Relaxed surfaces of Ca3Pd2 (R-3)

Miller indices refer to the conventional cell with roughly a = 8.9 Å, c = 16.9 Å. A slab's termination, or an adsorbate's site, needn't be the most stable one. Unless it was free, the lattice is the bulk crystal's, which may come from another functional.

A (10-11) slab with O added as an adsorbate (18 Ca, 1 O and 12 Pd atoms), relaxed in RPBE with the first 21 atoms held:
31
Lattice="7.7987 0 0 -2.471 7.3969 0 0 0 28.121" pbc="T T F"
Pd 6.167 2.048 6.441
Ca 4.043 0.063 6.538
Ca 3.968 3.932 6.936
Ca -2.359 7.392 7.67
Ca 0.149 3.9 8.031
Pd 2.397 1.807 8.306
Pd 2.795 5.994 8.774
Ca 5.368 1.738 9.298
Pd 5.424 4.949 9.465
Ca 0.2 6.946 10.325
Pd 0.465 1.707 10.391
Ca 2.736 3.662 10.682
Ca 4.248 6.809 11.614
Ca 6.55 3.651 12.07
Pd 4.341 1.338 12.208
Pd 3.844 4.002 13.413
Ca 1.635 1.688 13.551
Ca 1.466 5.927 14.007
Ca 5.449 1.678 14.939
Pd -0.08 3.632 15.23
Ca 5.514 5.79 15.296
Pd 2.81 0.488 16.039
Ca 2.747 3.641 16.384
Pd 2.769 6.695 16.78
Pd 5.85 3.365 17.258
Ca 0.405 1.216 17.923
Ca 0.072 5.485 18.14
Ca 4.207 1.456 18.67
O -1.629 6.672 18.841
Ca 4.424 5.433 19.005
Pd 2.118 3.419 19.232

A (10-11) slab (18 Ca and 12 Pd atoms), relaxed in RPBE with the first 21 atoms held:
30
Lattice="7.7987 0 0 -2.471 7.3969 0 0 0 28.121" pbc="T T F"
Pd 6.167 2.048 6.441
Ca 4.043 0.063 6.538
Ca 3.968 3.932 6.936
Ca -2.359 7.392 7.67
Ca 0.149 3.9 8.031
Pd 2.397 1.807 8.306
Pd 2.795 5.994 8.774
Ca 5.368 1.738 9.298
Pd 5.424 4.949 9.465
Ca 0.2 6.946 10.325
Pd 0.465 1.707 10.391
Ca 2.736 3.662 10.682
Ca 4.248 6.809 11.614
Ca 6.55 3.651 12.07
Pd 4.341 1.338 12.208
Pd 3.844 4.002 13.413
Ca 1.635 1.688 13.551
Ca 1.466 5.927 14.007
Ca 5.449 1.678 14.939
Pd -0.08 3.632 15.23
Ca 5.514 5.79 15.296
Pd 2.765 0.387 16.161
Ca 2.818 3.6 16.327
Pd 2.916 6.742 16.858
Pd 5.79 3.53 17.316
Ca 0.237 1.439 17.593
Ca 0.273 5.343 17.959
Ca 4.22 1.407 18.696
Ca 4.145 5.271 19.091
Pd 2.016 3.289 19.193

A (10-11) slab with CO added as an adsorbate (1 C, 18 Ca, 1 O and 12 Pd atoms), relaxed in RPBE with the first 21 atoms held:
32
Lattice="7.7987 0 0 -2.471 7.3969 0 0 0 28.121" pbc="T T F"
Pd 6.167 2.048 6.441
Ca 4.043 0.063 6.538
Ca 3.968 3.932 6.936
Ca -2.359 7.392 7.67
Ca 0.149 3.9 8.031
Pd 2.397 1.807 8.306
Pd 2.795 5.994 8.774
Ca 5.368 1.738 9.298
Pd 5.424 4.949 9.465
Ca 0.2 6.946 10.325
Pd 0.465 1.707 10.391
Ca 2.736 3.662 10.682
Ca 4.248 6.809 11.614
Ca 6.55 3.651 12.07
Pd 4.341 1.338 12.208
Pd 3.844 4.002 13.413
Ca 1.635 1.688 13.551
Ca 1.466 5.927 14.007
Ca 5.449 1.678 14.939
Pd -0.08 3.632 15.23
Ca 5.514 5.79 15.296
Pd 2.787 0.345 16.188
Ca 2.814 3.588 16.349
Pd 2.906 6.743 16.899
Pd 5.885 3.51 17.34
Ca 0.288 1.383 17.58
Ca 0.244 5.314 18.112
Ca 4.282 1.443 18.799
Ca 4.111 5.26 19.106
Pd 2.004 3.255 19.212
C 6.311 3.442 19.316
O 5.961 2.623 20.173

A (10-11) slab with CO added as an adsorbate (1 C, 18 Ca, 1 O and 12 Pd atoms), relaxed in RPBE with the first 21 atoms held:
32
Lattice="7.7987 0 0 -2.471 7.3969 0 0 0 28.121" pbc="T T F"
Pd 6.167 2.048 6.441
Ca 4.043 0.063 6.538
Ca 3.968 3.932 6.936
Ca -2.359 7.392 7.67
Ca 0.149 3.9 8.031
Pd 2.397 1.807 8.306
Pd 2.795 5.994 8.774
Ca 5.368 1.738 9.298
Pd 5.424 4.949 9.465
Ca 0.2 6.946 10.325
Pd 0.465 1.707 10.391
Ca 2.736 3.662 10.682
Ca 4.248 6.809 11.614
Ca 6.55 3.651 12.07
Pd 4.341 1.338 12.208
Pd 3.844 4.002 13.413
Ca 1.635 1.688 13.551
Ca 1.466 5.927 14.007
Ca 5.449 1.678 14.939
Pd -0.08 3.632 15.23
Ca 5.514 5.79 15.296
Pd 2.764 0.412 16.174
Ca 2.824 3.597 16.347
Pd 2.917 6.75 16.878
Pd 5.889 3.542 17.346
Ca 0.189 1.46 17.736
Ca 0.341 5.385 17.95
Ca 4.215 1.391 18.715
Pd 2.007 3.294 19.208
Ca 4.176 5.216 19.186
C 6.233 3.241 19.309
O 5.966 3.963 20.278
